Relaxed structures from a DFT study of Na on W's site in free-standing monolayer 2H-WSe2

They can include metastable forms and reference structures, such as a clean host or a free molecule. Learned potentials proposed many of the starting structures, and made any amorphous part.

A slab (NaSe72W35, charge -1), relaxed in HSE06:
108
Lattice="19.7233 0 0 -9.8616 17.0809 0 0 0 19" pbc="T T F"
Se 6.58 1.899 7.84
Se 9.866 1.9 7.839
Se 13.161 1.896 7.838
Se 0.004 2.118 7.81
Se 4.936 4.747 7.84
Se 8.223 4.744 7.84
Se 11.511 4.741 7.841
Se 14.8 4.736 7.838
Se 1.664 4.834 7.827
Se -1.658 4.853 7.817
Se -3.293 7.619 7.835
Se 0.002 7.633 7.832
Se 3.293 7.616 7.832
Se 6.579 7.589 7.839
Se 9.865 7.587 7.84
Se 13.15 7.586 7.839
Se -4.918 10.428 7.833
Se -1.642 10.446 7.833
Se 1.634 10.443 7.833
Se 4.913 10.421 7.831
Se 8.218 10.432 7.839
Se 11.507 10.432 7.84
Se -6.521 13.236 7.832
Se 6.507 13.223 7.827
Se -3.265 13.272 7.835
Se -0.006 13.279 7.833
Se 3.252 13.262 7.832
Se -8.064 16.043 7.807
Se 8.03 16.019 7.81
Se -4.862 16.11 7.832
Se -1.628 16.125 7.833
Se 1.617 16.123 7.835
Se 4.83 16.09 7.816
Se 3.272 1.884 7.866
Se 16.504 1.859 7.895
Se 9.865 13.305 7.866
W 9.857 -0.001 9.5
Na 19.71 0.007 9.499
W 4.936 2.848 9.501
W 8.225 2.847 9.501
W 11.513 2.841 9.5
W 14.807 2.839 9.499
W -1.587 3.008 9.499
W 1.664 2.972 9.5
W -3.301 5.734 9.5
W 3.306 5.738 9.5
W 6.579 5.693 9.5
W 9.865 5.691 9.5
W 13.158 5.689 9.5
W -0.003 5.757 9.5
W -4.933 8.545 9.501
W 4.93 8.541 9.5
W 8.22 8.536 9.5
W 11.508 8.534 9.501
W -1.644 8.563 9.5
W 1.647 8.56 9.5
W 6.545 11.349 9.5
W -6.551 11.356 9.501
W -3.277 11.381 9.501
W -0.004 11.389 9.501
W 3.272 11.374 9.5
W 9.863 11.382 9.5
W -8.129 14.187 9.501
W -4.892 14.211 9.502
W -1.633 14.229 9.501
W 1.624 14.223 9.5
W 4.874 14.204 9.499
W 8.12 14.154 9.499
W -6.489 17.027 9.5
W 6.463 16.952 9.499
W -3.249 17.076 9.501
W 3.246 17.072 9.499
Se 3.271 1.885 11.134
Se 16.504 1.858 11.103
Se 9.864 13.305 11.134
Se 6.58 1.9 11.162
Se 9.867 1.9 11.162
Se 13.161 1.896 11.16
Se 0.003 2.118 11.188
Se 4.935 4.748 11.161
Se 8.223 4.744 11.161
Se 11.511 4.741 11.159
Se 14.8 4.735 11.16
Se 1.663 4.834 11.173
Se -1.658 4.852 11.182
Se -3.293 7.618 11.166
Se 0.002 7.633 11.168
Se 3.293 7.616 11.169
Se 6.578 7.589 11.161
Se 9.864 7.587 11.161
Se 13.15 7.586 11.162
Se -4.918 10.428 11.169
Se -1.641 10.446 11.169
Se 1.635 10.443 11.168
Se 4.913 10.421 11.168
Se 8.217 10.433 11.161
Se 11.506 10.432 11.162
Se -6.522 13.236 11.17
Se 6.507 13.223 11.172
Se -3.265 13.272 11.168
Se -0.005 13.279 11.169
Se 3.253 13.263 11.167
Se -8.065 16.043 11.193
Se 8.029 16.019 11.188
Se -4.862 16.11 11.17
Se -1.628 16.126 11.169
Se 1.618 16.123 11.165
Se 4.831 16.091 11.181

A slab (NaSe72W35, charge -2, net moment 1 μB), relaxed in r2SCAN+rVV10:
108
Lattice="19.7951 0 0 -9.8975 17.143 0 0 0 19" pbc="T T F"
Se 6.593 1.904 7.838
Se 9.898 1.907 7.837
Se 13.202 1.905 7.836
Se 0 2.124 7.796
Se 4.945 4.759 7.838
Se 8.246 4.761 7.839
Se 11.549 4.761 7.839
Se 14.85 4.759 7.837
Se -1.664 4.857 7.82
Se 1.664 4.857 7.821
Se -3.304 7.647 7.831
Se 3.304 7.646 7.831
Se 6.599 7.618 7.837
Se 9.898 7.618 7.837
Se 13.196 7.618 7.837
Se 0 7.662 7.831
Se -4.934 10.468 7.829
Se -1.644 10.485 7.83
Se 1.644 10.485 7.83
Se 4.934 10.467 7.828
Se 8.248 10.476 7.837
Se 11.548 10.476 7.837
Se -6.545 13.288 7.831
Se -3.272 13.318 7.831
Se 0 13.329 7.829
Se 3.272 13.318 7.83
Se 6.545 13.288 7.83
Se -8.093 16.105 7.811
Se 8.094 16.105 7.811
Se -4.868 16.162 7.818
Se -1.63 16.184 7.831
Se 1.629 16.184 7.83
Se 4.868 16.162 7.817
Se 3.253 1.881 7.88
Se 16.543 1.882 7.878
Se 9.898 13.357 7.858
Na 0 0.03 9.499
W 4.941 2.853 9.501
W 8.246 2.855 9.501
W 11.549 2.855 9.5
W 14.854 2.853 9.5
W -1.632 2.997 9.5
W 1.633 2.997 9.501
W 6.595 5.714 9.501
W 9.898 5.714 9.501
W 13.2 5.714 9.5
W -3.312 5.76 9.5
W 0 5.779 9.501
W 3.312 5.76 9.501
W -4.948 8.579 9.501
W -1.651 8.596 9.501
W 1.652 8.596 9.501
W 4.948 8.579 9.501
W 8.248 8.571 9.501
W 11.548 8.571 9.5
W -6.571 11.399 9.5
W -3.286 11.422 9.501
W 0 11.433 9.501
W 3.287 11.422 9.5
W 6.571 11.399 9.5
W 9.898 11.431 9.5
W -8.17 14.234 9.5
W 8.17 14.234 9.499
W -4.901 14.266 9.501
W -1.634 14.279 9.5
W 1.635 14.279 9.5
W 4.901 14.266 9.499
W -6.501 17.052 9.501
W -3.26 17.134 9.501
W 0 17.141 9.5
W 3.26 17.134 9.5
W 6.501 17.053 9.499
Se 3.253 1.881 11.122
Se 16.543 1.881 11.121
Se 9.897 13.357 11.141
Se 6.593 1.904 11.164
Se 9.898 1.907 11.164
Se 13.203 1.904 11.163
Se -0.001 2.123 11.203
Se 4.945 4.759 11.164
Se 8.247 4.761 11.163
Se 11.549 4.761 11.162
Se 14.85 4.759 11.163
Se -1.664 4.857 11.18
Se 1.664 4.856 11.181
Se -3.304 7.647 11.17
Se 3.304 7.647 11.171
Se 6.599 7.619 11.164
Se 9.898 7.619 11.164
Se 13.196 7.618 11.164
Se 0 7.662 11.171
Se -4.934 10.468 11.172
Se -1.644 10.485 11.171
Se 1.645 10.486 11.171
Se 4.934 10.468 11.172
Se 8.248 10.476 11.163
Se 11.548 10.476 11.163
Se -6.545 13.289 11.17
Se -3.272 13.319 11.171
Se 0.001 13.329 11.172
Se 3.273 13.319 11.17
Se 6.546 13.289 11.169
Se -8.094 16.105 11.189
Se 8.095 16.105 11.186
Se -4.868 16.162 11.183
Se -1.629 16.184 11.17
Se 1.63 16.183 11.17
Se 4.869 16.162 11.182

A slab (NaSe72W35, charge -2, net moment 3 μB), relaxed in r2SCAN+rVV10:
108
Lattice="19.7951 0 0 -9.8975 17.143 0 0 0 19" pbc="T T F"
Se 6.593 1.902 7.84
Se 9.896 1.905 7.836
Se 13.199 1.902 7.836
Se -0.001 2.078 7.795
Se -1.661 4.835 7.822
Se 1.66 4.834 7.825
Se 4.944 4.758 7.84
Se 8.245 4.76 7.84
Se 11.547 4.761 7.838
Se 14.849 4.759 7.837
Se -3.303 7.637 7.832
Se -0.001 7.647 7.833
Se 3.3 7.635 7.834
Se 6.597 7.617 7.838
Se 9.896 7.619 7.839
Se 13.194 7.618 7.836
Se -4.935 10.463 7.831
Se -1.645 10.478 7.83
Se 1.643 10.477 7.831
Se 4.932 10.462 7.832
Se 8.247 10.478 7.837
Se 11.545 10.48 7.838
Se -6.541 13.287 7.822
Se -3.275 13.317 7.832
Se -0.002 13.325 7.83
Se 3.271 13.316 7.831
Se 6.538 13.285 7.82
Se -8.096 16.102 7.795
Se 8.095 16.102 7.79
Se -4.881 16.162 7.821
Se -1.634 16.183 7.831
Se 1.63 16.182 7.83
Se 4.877 16.161 7.819
Se 3.261 1.883 7.875
Se 16.533 1.882 7.872
Se 9.896 13.375 7.872
W 4.942 2.854 9.504
W 8.247 2.853 9.501
W 11.547 2.853 9.499
W 14.85 2.853 9.499
W -1.637 2.973 9.502
W 1.634 2.972 9.505
W -3.309 5.749 9.501
W 3.307 5.749 9.504
W 6.594 5.714 9.503
W 9.896 5.713 9.501
W 13.199 5.714 9.499
W -0.001 5.761 9.503
W -4.948 8.572 9.5
W -1.652 8.587 9.501
W 1.649 8.586 9.502
W 4.945 8.571 9.502
W 8.245 8.572 9.501
W 11.548 8.572 9.5
W -6.572 11.403 9.5
W -3.287 11.418 9.499
W -0.001 11.428 9.5
W 3.284 11.418 9.5
W 6.57 11.401 9.5
W 9.895 11.433 9.5
W -8.142 14.237 9.501
W 8.139 14.238 9.5
W -4.909 14.262 9.501
W -1.636 14.277 9.499
W 1.633 14.277 9.499
W 4.905 14.261 9.499
W -6.504 17.071 9.504
W -3.265 17.131 9.501
W -0.001 17.14 9.499
W 3.262 17.131 9.499
W 6.502 17.071 9.498
Na 9.895 17.141 9.498
Se 3.262 1.882 11.133
Se 16.531 1.881 11.128
Se 9.894 13.374 11.13
Se 6.595 1.902 11.165
Se 9.897 1.904 11.164
Se 13.199 1.901 11.162
Se -0.003 2.075 11.21
Se -1.662 4.835 11.182
Se 1.659 4.835 11.183
Se 4.945 4.759 11.167
Se 8.247 4.76 11.163
Se 11.548 4.76 11.161
Se 14.848 4.758 11.163
Se -3.304 7.637 11.169
Se -0.002 7.649 11.171
Se 3.3 7.637 11.172
Se 6.598 7.618 11.166
Se 9.897 7.619 11.163
Se 13.194 7.617 11.164
Se -4.935 10.463 11.169
Se -1.645 10.479 11.169
Se 1.642 10.479 11.17
Se 4.932 10.464 11.17
Se 8.247 10.479 11.164
Se 11.546 10.479 11.163
Se -6.541 13.287 11.18
Se -3.274 13.317 11.168
Se -0.001 13.326 11.169
Se 3.271 13.317 11.168
Se 6.538 13.286 11.179
Se -8.099 16.102 11.209
Se 8.096 16.102 11.207
Se -4.879 16.161 11.183
Se -1.632 16.182 11.169
Se 1.631 16.182 11.168
Se 4.878 16.162 11.178

A slab (NaSe72W35, charge -2, net moment 1 μB), relaxed in HSE06:
108
Lattice="19.7233 0 0 -9.8616 17.0809 0 0 0 19" pbc="T T F"
Se 6.571 1.895 7.84
Se 9.862 1.898 7.84
Se 13.152 1.895 7.84
Se 0 2.116 7.796
Se 4.928 4.741 7.84
Se 8.217 4.743 7.841
Se 11.506 4.743 7.841
Se 14.796 4.741 7.84
Se -1.657 4.835 7.824
Se 1.657 4.835 7.824
Se -3.291 7.616 7.833
Se 0 7.631 7.832
Se 3.292 7.616 7.833
Se 6.575 7.589 7.84
Se 9.862 7.59 7.84
Se 13.148 7.589 7.84
Se -4.915 10.427 7.832
Se -1.638 10.444 7.832
Se 1.638 10.444 7.833
Se 4.915 10.427 7.832
Se 8.217 10.437 7.84
Se 11.506 10.437 7.84
Se -6.517 13.236 7.831
Se 6.516 13.236 7.831
Se -3.259 13.268 7.833
Se 0 13.278 7.832
Se 3.259 13.267 7.833
Se -8.055 16.039 7.81
Se 8.055 16.039 7.812
Se -4.85 16.1 7.821
Se -1.623 16.122 7.833
Se 1.623 16.122 7.833
Se 4.85 16.1 7.821
Se 3.245 1.875 7.881
Se 16.478 1.875 7.882
Se 9.861 13.312 7.868
Na 0 0.024 9.5
W 4.926 2.843 9.5
W 8.217 2.844 9.5
W 11.506 2.844 9.5
W 14.797 2.843 9.5
W -1.632 2.984 9.5
W 1.632 2.983 9.5
W -3.3 5.737 9.5
W 3.3 5.736 9.5
W 6.572 5.692 9.5
W 9.862 5.692 9.5
W 13.151 5.692 9.5
W 0 5.756 9.5
W -4.929 8.544 9.5
W 4.929 8.544 9.5
W 8.218 8.538 9.5
W 11.506 8.538 9.5
W -1.645 8.561 9.499
W 1.645 8.561 9.5
W -6.546 11.356 9.5
W -3.273 11.378 9.499
W 0 11.389 9.5
W 3.273 11.378 9.5
W 6.546 11.355 9.5
W 9.862 11.387 9.5
W -8.127 14.177 9.5
W -4.881 14.209 9.5
W -1.628 14.225 9.5
W 1.628 14.225 9.5
W 4.881 14.209 9.5
W 8.126 14.177 9.501
W -6.47 16.996 9.5
W 6.469 16.996 9.501
W -3.246 17.069 9.5
W 0 17.077 9.5
W 3.247 17.069 9.5
Se 3.245 1.875 11.118
Se 16.478 1.875 11.119
Se 9.862 13.312 11.133
Se 6.571 1.895 11.159
Se 9.862 1.898 11.16
Se 13.152 1.895 11.159
Se 0 2.116 11.204
Se 4.928 4.741 11.159
Se 8.217 4.743 11.158
Se 11.506 4.743 11.158
Se 14.796 4.742 11.159
Se -1.657 4.835 11.176
Se 1.657 4.835 11.176
Se -3.291 7.616 11.166
Se 0 7.631 11.167
Se 3.292 7.616 11.166
Se 6.575 7.589 11.16
Se 9.862 7.589 11.159
Se 13.148 7.589 11.16
Se -4.915 10.426 11.167
Se -1.638 10.444 11.167
Se 1.638 10.444 11.167
Se 4.915 10.426 11.168
Se 8.217 10.437 11.16
Se 11.506 10.437 11.159
Se -6.516 13.236 11.169
Se 6.516 13.236 11.169
Se -3.259 13.267 11.166
Se 0 13.278 11.167
Se 3.258 13.267 11.167
Se -8.054 16.039 11.191
Se 8.055 16.039 11.19
Se -4.849 16.1 11.178
Se -1.623 16.122 11.166
Se 1.623 16.122 11.166
Se 4.849 16.1 11.179

A slab (NaSe72W35, charge -2, net moment 3 μB), relaxed in HSE06:
108
Lattice="19.7233 0 0 -9.8616 17.0809 0 0 0 19" pbc="T T F"
Se 6.572 1.896 7.843
Se 9.862 1.899 7.84
Se 13.153 1.896 7.841
Se 0.002 2.082 7.798
Se 4.928 4.743 7.843
Se 8.218 4.744 7.843
Se 11.507 4.744 7.842
Se 14.797 4.743 7.842
Se -1.653 4.822 7.825
Se 1.655 4.822 7.826
Se -3.289 7.611 7.835
Se 0.001 7.623 7.836
Se 3.29 7.611 7.836
Se 6.576 7.591 7.842
Se 9.862 7.593 7.843
Se 13.148 7.591 7.841
Se -4.915 10.426 7.835
Se -1.638 10.442 7.834
Se 1.637 10.441 7.835
Se 4.915 10.425 7.835
Se 8.218 10.442 7.842
Se 11.506 10.443 7.842
Se -6.513 13.238 7.825
Se 6.512 13.236 7.824
Se -3.26 13.269 7.835
Se 0 13.278 7.834
Se 3.259 13.268 7.835
Se -8.059 16.042 7.799
Se 8.055 16.037 7.793
Se -4.858 16.103 7.825
Se -1.625 16.124 7.835
Se 1.625 16.124 7.834
Se 4.857 16.102 7.824
Se 3.253 1.878 7.879
Se 16.475 1.876 7.879
Se 9.862 13.328 7.879
W 4.929 2.845 9.503
W 8.219 2.845 9.501
W 11.507 2.845 9.5
W 14.797 2.844 9.5
W -1.631 2.97 9.502
W 1.634 2.97 9.503
W -3.295 5.731 9.501
W 0.001 5.745 9.502
W 3.297 5.731 9.503
W 6.573 5.694 9.502
W 9.862 5.694 9.501
W 13.152 5.694 9.501
W -4.928 8.542 9.501
W 4.929 8.542 9.502
W 8.217 8.542 9.501
W 11.507 8.542 9.501
W -1.644 8.558 9.501
W 1.645 8.558 9.502
W -6.546 11.362 9.501
W -3.273 11.378 9.501
W 0 11.387 9.501
W 3.272 11.377 9.501
W 6.546 11.36 9.501
W 9.861 11.392 9.501
W -8.106 14.182 9.501
W -4.887 14.209 9.501
W -1.628 14.226 9.5
W 1.628 14.226 9.5
W 4.886 14.208 9.5
W 8.105 14.181 9.501
W -6.472 17.011 9.502
W 6.473 17.008 9.5
W -3.25 17.07 9.501
W 0 17.078 9.5
W 3.25 17.07 9.5
Na 9.855 17.079 9.5
Se 3.253 1.878 11.126
Se 16.474 1.875 11.122
Se 9.861 13.328 11.123
Se 6.573 1.896 11.161
Se 9.863 1.899 11.161
Se 13.153 1.895 11.159
Se 0.001 2.081 11.206
Se 4.929 4.743 11.162
Se 8.219 4.744 11.16
Se 11.507 4.744 11.159
Se 14.796 4.742 11.16
Se -1.654 4.822 11.178
Se 1.655 4.822 11.179
Se -3.29 7.612 11.167
Se 0 7.624 11.168
Se 3.29 7.612 11.168
Se 6.576 7.591 11.162
Se 9.862 7.593 11.16
Se 13.148 7.591 11.161
Se -4.915 10.426 11.167
Se -1.638 10.442 11.168
Se 1.637 10.442 11.168
Se 4.915 10.426 11.167
Se 8.218 10.442 11.16
Se 11.506 10.443 11.16
Se -6.513 13.238 11.178
Se 6.512 13.236 11.177
Se -3.259 13.269 11.166
Se 0 13.278 11.167
Se 3.259 13.269 11.166
Se -8.059 16.042 11.204
Se 8.056 16.037 11.207
Se -4.857 16.102 11.178
Se -1.624 16.124 11.166
Se 1.625 16.124 11.166
Se 4.858 16.102 11.176

A slab (NaSe72W35, charge -2, net moment 1 μB), relaxed in HSE06:
108
Lattice="19.7233 0 0 -9.8616 17.0809 0 0 0 19" pbc="T T F"
Se 6.578 1.898 7.84
Se 9.864 1.899 7.842
Se 13.153 1.897 7.843
Se -0.001 2.085 7.807
Se 4.933 4.746 7.839
Se 8.221 4.746 7.841
Se 11.508 4.745 7.843
Se 14.797 4.743 7.842
Se -1.656 4.831 7.82
Se 1.658 4.821 7.828
Se -3.289 7.615 7.835
Se 0.001 7.626 7.833
Se 3.29 7.612 7.832
Se 6.578 7.592 7.84
Se 9.864 7.594 7.843
Se 13.149 7.592 7.842
Se -4.912 10.426 7.836
Se -1.637 10.443 7.835
Se 1.636 10.442 7.835
Se 4.913 10.423 7.835
Se 8.22 10.443 7.843
Se 11.507 10.443 7.843
Se -6.505 13.231 7.823
Se 6.503 13.229 7.826
Se -3.257 13.269 7.836
Se -0.001 13.278 7.836
Se 3.253 13.266 7.836
Se -8.056 16.037 7.809
Se 8.029 16.022 7.795
Se -4.858 16.105 7.831
Se -1.624 16.124 7.835
Se 1.621 16.123 7.837
Se 4.846 16.098 7.826
Se 3.264 1.884 7.866
Se 16.476 1.872 7.881
Se 9.861 13.332 7.882
W 4.931 2.847 9.498
W 8.221 2.848 9.501
W 11.508 2.846 9.502
W 14.799 2.845 9.501
W -1.622 2.979 9.498
W 1.647 2.955 9.497
W -3.296 5.735 9.5
W -0.002 5.749 9.498
W 3.301 5.734 9.498
W 6.577 5.695 9.5
W 9.864 5.695 9.502
W 13.153 5.694 9.502
W -4.926 8.543 9.502
W 4.928 8.54 9.5
W 8.219 8.543 9.502
W 11.508 8.543 9.503
W -1.643 8.559 9.501
W 1.646 8.557 9.5
W -6.543 11.358 9.503
W -3.271 11.378 9.503
W 0 11.387 9.503
W 3.271 11.376 9.502
W 6.544 11.355 9.502
W 9.864 11.393 9.502
W -8.092 14.187 9.501
W -4.884 14.204 9.502
W -1.628 14.227 9.503
W 1.625 14.225 9.503
W 4.878 14.203 9.502
W 8.095 14.176 9.501
W -6.479 17.03 9.499
W 6.463 17.002 9.501
W -3.245 17.072 9.501
W -0.002 17.078 9.503
W 3.244 17.07 9.503
Na 9.841 17.069 9.498
Se 3.263 1.885 11.13
Se 16.478 1.873 11.118
Se 9.861 13.334 11.12
Se 6.576 1.899 11.16
Se 9.863 1.9 11.162
Se 13.154 1.897 11.161
Se 0 2.085 11.187
Se 4.932 4.746 11.158
Se 8.22 4.746 11.16
Se 11.508 4.745 11.161
Se 14.798 4.743 11.161
Se -1.655 4.83 11.177
Se 1.658 4.819 11.167
Se -3.288 7.613 11.168
Se 0.002 7.624 11.167
Se 3.29 7.61 11.167
Se 6.577 7.591 11.16
Se 9.863 7.593 11.161
Se 13.15 7.591 11.162
Se -4.912 10.425 11.169
Se -1.637 10.441 11.17
Se 1.637 10.44 11.169
Se 4.913 10.422 11.168
Se 8.22 10.443 11.161
Se 11.507 10.443 11.162
Se -6.506 13.232 11.18
Se 6.504 13.229 11.178
Se -3.258 13.27 11.169
Se -0.002 13.277 11.17
Se 3.254 13.265 11.17
Se -8.056 16.039 11.189
Se 8.03 16.024 11.205
Se -4.859 16.107 11.17
Se -1.625 16.125 11.17
Se 1.621 16.124 11.169
Se 4.847 16.099 11.178

A slab (NaSe72W35, charge +1), relaxed in rev-vdW-DF2:
108
Lattice="19.8263 0 0 -9.9132 17.1701 0 0 0 19" pbc="T T F"
Se 3.277 1.89 7.848
Se 6.612 1.911 7.817
Se 9.913 1.914 7.814
Se 13.214 1.912 7.817
Se 16.549 1.893 7.846
Se 0.001 2.105 7.792
Se 4.961 4.769 7.816
Se 8.262 4.77 7.819
Se 11.563 4.77 7.819
Se 14.864 4.77 7.816
Se -1.673 4.856 7.804
Se 1.673 4.856 7.804
Se 6.614 7.628 7.812
Se 9.913 7.629 7.818
Se 13.212 7.628 7.812
Se -3.312 7.652 7.812
Se 0 7.662 7.812
Se 3.311 7.652 7.811
Se -4.941 10.476 7.812
Se -1.646 10.496 7.81
Se 1.646 10.496 7.81
Se 4.941 10.476 7.811
Se 8.263 10.489 7.815
Se 11.563 10.489 7.816
Se -6.542 13.293 7.805
Se -3.277 13.339 7.814
Se 0 13.348 7.811
Se 3.277 13.339 7.813
Se 6.544 13.294 7.804
Se 9.913 13.389 7.848
Se -8.088 16.116 7.792
Se 8.089 16.119 7.791
Se -4.87 16.19 7.806
Se -1.63 16.211 7.814
Se 1.629 16.212 7.814
Se 4.869 16.191 7.804
Na 0 -0.001 9.499
W 6.649 0.001 9.501
W 9.913 0.008 9.501
W 13.178 0.001 9.501
W 4.955 2.861 9.5
W 8.263 2.861 9.501
W 11.562 2.861 9.501
W 14.87 2.861 9.5
W -1.645 2.983 9.499
W 1.644 2.983 9.499
W 6.608 5.726 9.499
W 9.913 5.724 9.5
W 13.217 5.726 9.5
W -3.325 5.756 9.499
W 0 5.769 9.499
W 3.325 5.757 9.499
W -1.655 8.601 9.499
W 1.655 8.601 9.499
W 4.963 8.581 9.498
W 8.258 8.584 9.499
W 11.568 8.584 9.499
W 14.863 8.581 9.5
W -6.59 11.412 9.5
W -3.291 11.435 9.5
W 0 11.447 9.5
W 3.292 11.436 9.499
W 6.59 11.412 9.498
W 9.913 11.448 9.499
W -8.15 14.254 9.5
W -4.917 14.285 9.501
W -1.636 14.302 9.501
W 1.637 14.302 9.5
W 4.918 14.286 9.499
W 8.151 14.255 9.501
W -6.507 17.101 9.501
W 6.507 17.103 9.497
Se 3.275 1.891 11.152
Se 6.611 1.912 11.185
Se 9.913 1.914 11.188
Se 13.215 1.912 11.184
Se 16.55 1.891 11.151
Se -0.001 2.104 11.206
Se 4.961 4.77 11.183
Se 8.262 4.771 11.181
Se 11.563 4.771 11.182
Se 14.865 4.77 11.183
Se -1.673 4.856 11.194
Se 1.672 4.856 11.194
Se 6.613 7.629 11.186
Se 9.912 7.63 11.181
Se 13.212 7.628 11.187
Se -3.311 7.652 11.186
Se 0 7.662 11.186
Se 3.311 7.653 11.186
Se -4.941 10.475 11.187
Se -1.646 10.495 11.189
Se 1.647 10.496 11.188
Se 4.942 10.476 11.186
Se 8.263 10.489 11.182
Se 11.563 10.489 11.183
Se -6.543 13.292 11.196
Se -3.277 13.338 11.188
Se 0.001 13.347 11.19
Se 3.278 13.339 11.186
Se 6.543 13.292 11.194
Se 9.913 13.387 11.152
Se -8.088 16.116 11.209
Se 8.09 16.117 11.207
Se -4.87 16.19 11.197
Se -1.629 16.211 11.189
Se 1.631 16.211 11.188
Se 4.872 16.191 11.194

A slab (NaSe72W35, net moment 1 μB), relaxed in rev-vdW-DF2:
108
Lattice="19.8263 0 0 -9.9132 17.1701 0 0 0 19" pbc="T T F"
Se 6.606 1.908 7.818
Se 9.913 1.911 7.817
Se 13.218 1.908 7.817
Se 0.001 2.138 7.782
Se 4.957 4.765 7.82
Se 8.26 4.767 7.821
Se 11.565 4.768 7.82
Se 14.868 4.765 7.82
Se -1.672 4.868 7.804
Se 1.672 4.869 7.804
Se 6.612 7.626 7.817
Se 9.913 7.625 7.819
Se 13.214 7.627 7.816
Se -3.312 7.657 7.813
Se 0 7.671 7.815
Se 3.312 7.657 7.814
Se -4.943 10.479 7.811
Se -1.647 10.499 7.812
Se 1.648 10.5 7.812
Se 4.943 10.48 7.812
Se 8.26 10.483 7.817
Se 11.566 10.483 7.818
Se -6.557 13.302 7.814
Se -3.28 13.339 7.813
Se 0 13.349 7.812
Se 3.281 13.339 7.813
Se 6.558 13.302 7.814
Se 9.914 13.36 7.835
Se -8.104 16.123 7.793
Se 8.109 16.126 7.795
Se -4.873 16.19 7.804
Se -1.632 16.21 7.814
Se 1.632 16.21 7.814
Se 4.875 16.191 7.805
Se 3.259 1.887 7.859
Se 16.564 1.891 7.856
Na 0.002 0.025 9.498
W 9.914 0.002 9.5
W 13.179 -0.001 9.5
W 4.952 2.855 9.501
W 8.26 2.858 9.501
W 11.566 2.859 9.5
W 14.873 2.854 9.5
W -1.642 3 9.5
W 1.636 3.004 9.501
W 6.607 5.723 9.501
W 9.913 5.72 9.501
W 13.219 5.723 9.5
W -3.323 5.763 9.5
W 0.001 5.779 9.501
W 3.323 5.763 9.501
W -1.656 8.606 9.5
W 1.656 8.606 9.501
W 4.961 8.586 9.501
W 8.26 8.578 9.5
W 11.566 8.578 9.5
W 14.865 8.586 9.5
W -6.587 11.411 9.5
W -3.294 11.437 9.5
W 0 11.448 9.5
W 3.294 11.438 9.5
W 6.588 11.41 9.5
W 9.912 11.437 9.5
W -8.192 14.246 9.499
W 8.192 14.249 9.5
W -4.915 14.289 9.5
W -1.638 14.301 9.5
W 1.639 14.301 9.5
W 4.916 14.288 9.5
W -6.522 17.076 9.501
W 6.526 17.081 9.5
W -3.266 17.168 9.501
Se 3.259 1.887 11.143
Se 16.564 1.89 11.144
Se 6.607 1.908 11.184
Se 9.913 1.91 11.184
Se 13.218 1.908 11.184
Se 0 2.136 11.218
Se 4.957 4.765 11.182
Se 8.261 4.767 11.181
Se 11.565 4.768 11.181
Se 14.868 4.765 11.181
Se -1.672 4.867 11.197
Se 1.672 4.869 11.199
Se 6.612 7.627 11.185
Se 9.913 7.626 11.182
Se 13.214 7.627 11.184
Se -3.312 7.657 11.188
Se 0 7.671 11.187
Se 3.312 7.658 11.188
Se -4.943 10.48 11.189
Se -1.647 10.5 11.188
Se 1.648 10.5 11.188
Se 4.943 10.48 11.189
Se 8.26 10.483 11.183
Se 11.566 10.483 11.182
Se -6.557 13.302 11.186
Se -3.28 13.338 11.187
Se 0 13.349 11.188
Se 3.281 13.339 11.187
Se 6.558 13.302 11.186
Se 9.914 13.36 11.164
Se -8.105 16.124 11.206
Se 8.11 16.126 11.204
Se -4.873 16.189 11.197
Se -1.631 16.209 11.187
Se 1.632 16.209 11.187
Se 4.876 16.191 11.195
